Relaxed structures: I4/mcm CsN3(112) on C2/m Ga2O3(100)

1 cell of CsN3(112) on 3 of Ga2O3(100), with [11-1] along [001]; the film is strained by −0.7% and −4.5% in the plane and +4.0% along its normal. The learned potential PET-MAD placed the film on the substrate, for up to three pairs of terminations. DFT then relaxed up to 6 Å on each side of the interface, with the rest of the substrate held and the rest of the film rigid, and the same atoms of each slab alone.

The interface (12 Cs, 48 Ga, 36 N and 72 O atoms), relaxed in r2SCAN+rVV10:
168
Lattice="0 5.807 0 -9.119 0 0 0 0 53.76" pbc="T T F"
O -7.601 1.219 6.518
O -4.562 1.219 6.518
O -1.522 1.219 6.518
O -7.599 4.522 6.537
O -4.56 4.522 6.537
O -1.52 4.522 6.537
Ga -6.081 5.777 6.795
Ga -3.042 5.777 6.795
Ga -0.002 5.777 6.795
Ga -7.6 2.866 7.396
Ga -4.56 2.866 7.396
Ga -1.52 2.866 7.396
O -6.08 2.854 8.458
O -3.04 2.854 8.458
O -0.001 2.854 8.458
O -6.079 5.8 8.686
O -3.04 5.8 8.686
O 0 5.8 8.686
Ga -7.599 5.769 9.701
Ga -4.559 5.769 9.701
Ga -1.52 5.769 9.701
Ga -6.081 2.958 10.407
Ga -3.042 2.958 10.407
Ga -0.002 2.958 10.407
O -7.601 4.153 10.542
O -4.561 4.153 10.542
O -1.522 4.153 10.542
O -7.6 1.573 10.611
O -4.561 1.573 10.611
O -1.521 1.573 10.611
O -6.079 2.749 12.43
O -3.04 2.749 12.43
O 0 2.749 12.43
O -6.079 0.141 12.518
O -3.04 0.141 12.518
O 0 0.141 12.518
Ga -7.599 1.353 12.598
Ga -4.559 1.353 12.598
Ga -1.52 1.353 12.598
Ga -6.079 4.341 13.406
Ga -3.04 4.341 13.406
Ga 0 4.341 13.406
O -7.599 4.299 14.445
O -4.559 4.299 14.445
O -1.52 4.299 14.445
O -7.599 1.485 14.528
O -4.559 1.485 14.528
O -1.52 1.485 14.528
Ga -6.079 1.442 15.567
Ga -3.04 1.442 15.567
Ga 0 1.442 15.567
Ga -7.599 4.431 16.375
Ga -4.559 4.431 16.375
Ga -1.52 4.431 16.375
O -6.079 3.035 16.543
O -3.04 3.035 16.543
O 0 3.035 16.543
O -6.079 5.643 16.455
O -3.04 5.643 16.455
O 0 5.643 16.455
O -7.599 4.206 18.372
O -4.559 4.206 18.372
O -1.52 4.206 18.372
O -7.599 1.599 18.46
O -4.559 1.599 18.46
O -1.52 1.599 18.46
Ga -6.079 2.811 18.54
Ga -3.04 2.811 18.54
Ga 0 2.811 18.54
Ga -7.599 5.799 19.347
Ga -4.559 5.799 19.347
Ga -1.52 5.799 19.347
O -6.079 5.756 20.386
O -3.04 5.756 20.386
O 0 5.756 20.386
O -6.079 2.943 20.47
O -3.04 2.943 20.47
O 0 2.943 20.47
Ga -7.599 2.9 21.509
Ga -4.559 2.9 21.509
Ga -1.52 2.9 21.509
Ga -6.079 0.081 22.316
Ga -3.04 0.081 22.316
Ga 0 0.081 22.316
O -7.599 1.293 22.396
O -4.559 1.293 22.396
O -1.52 1.293 22.396
O -7.599 4.492 22.484
O -4.559 4.492 22.484
O -1.52 4.492 22.484
O -6.07 5.66 24.299
O -3.041 5.675 24.325
O -0.009 5.665 24.304
O -6.07 3.062 24.375
O -3.041 3.057 24.418
O -0.009 3.068 24.377
Ga -7.597 4.261 24.471
Ga -4.557 4.269 24.481
Ga -1.526 4.271 24.476
Ga -6.048 1.452 25.242
Ga -0.032 1.461 25.247
Ga -3.041 1.456 25.328
O -7.597 1.427 26.218
O -4.574 1.424 26.337
O -1.509 1.432 26.339
O -7.592 4.39 26.392
O -4.575 4.386 26.416
O -1.515 4.395 26.408
Ga -9.111 4.391 27.427
Ga -3.042 4.378 27.428
Ga -6.09 4.35 27.456
Ga -7.598 1.446 28.088
Ga -4.564 1.434 28.302
Ga -1.512 1.489 28.307
O -9.057 2.758 28.322
O -3.066 2.761 28.349
O -9.081 0.172 28.424
O -6.13 0.153 28.393
O -3.027 0.153 28.42
O -6.124 2.74 28.404
N -1.425 1.834 30.422
N -4.662 1.349 30.53
Cs -8.122 4.154 30.928
N -5.769 1.327 30.96
Cs -3.551 4.183 30.984
N -1.347 1.032 31.282
N -6.853 1.304 31.383
N -1.274 0.262 32.16
N -5.866 4.376 33.171
Cs -3.796 0.816 34.068
N -0.188 3.621 34.065
N -5.874 3.698 34.134
N -1.364 3.663 34.117
N -2.539 3.706 34.169
Cs -8.083 0.743 34.261
N -5.885 3.023 35.098
N -1.59 1.058 36.24
N -4.815 0.04 37.138
N -5.909 0.462 37.235
N -1.348 0.471 37.235
Cs -8.271 3.5 37.159
N -7.001 0.887 37.332
Cs -3.544 3.244 37.323
N -1.105 5.691 38.231
N -6.149 3.554 39.371
Cs -3.712 0.189 40.29
N -0.256 2.536 40.269
N -5.907 2.967 40.366
N -1.349 2.958 40.366
N -2.441 3.383 40.463
Cs -8.103 5.74 40.454
N -5.665 2.38 41.362
N -1.336 0.415 42.599
Cs -8.206 2.709 43.421
Cs -3.455 2.764 43.514
N -7.017 5.628 43.593
N -5.841 5.647 43.599
N -1.323 5.595 43.593
N -4.667 5.668 43.598
N -1.307 4.961 44.584
N -5.864 3.21 45.625
N -0.124 2.22 46.363
N -5.876 2.319 46.399
N -1.295 2.246 46.468
N -2.465 2.272 46.577
Cs -8.094 5.151 46.692
Cs -3.652 5.185 46.717
N -5.888 1.443 47.175

The strained slab of I4/mcm CsN3(112) alone (12 Cs and 36 N atoms), relaxed in r2SCAN+rVV10:
48
Lattice="0 5.807 0 -9.119 0 0 0 0 30.24" pbc="T T F"
N -1.356 2.07 6.721
Cs -3.574 4.137 7.265
Cs -8.282 4.168 7.285
N -4.77 1.248 7.379
N -1.365 1.22 7.527
N -7.12 1.289 7.549
N -5.945 1.268 7.465
N -1.374 0.355 8.335
N -5.935 4.35 9.363
Cs -3.8 0.77 10.421
N -5.912 3.726 10.363
N -2.563 3.666 10.371
N -1.387 3.681 10.366
N -0.208 3.696 10.363
Cs -8.138 0.813 10.509
N -5.891 3.109 11.366
N -1.566 1.14 12.57
N -4.792 0.122 13.468
Cs -8.248 3.583 13.489
N -5.885 0.544 13.564
N -1.324 0.553 13.565
N -6.977 0.969 13.662
Cs -3.52 3.326 13.653
N -1.081 5.773 14.561
N -6.125 3.636 15.701
Cs -3.688 0.272 16.619
N -0.232 2.618 16.599
N -5.884 3.049 16.696
N -1.325 3.04 16.695
Cs -8.079 0.015 16.783
N -2.417 3.465 16.792
N -5.641 2.462 17.692
N -1.312 0.497 18.929
Cs -8.182 2.791 19.751
Cs -3.431 2.847 19.844
N -6.993 5.71 19.923
N -5.817 5.729 19.929
N -4.643 5.75 19.928
N -1.299 5.677 19.922
N -1.283 5.043 20.914
N -5.84 3.292 21.954
N -0.101 2.302 22.693
N -5.852 2.401 22.729
N -1.271 2.328 22.798
N -2.442 2.354 22.907
Cs -8.07 5.233 23.022
Cs -3.628 5.267 23.047
N -5.865 1.525 23.504
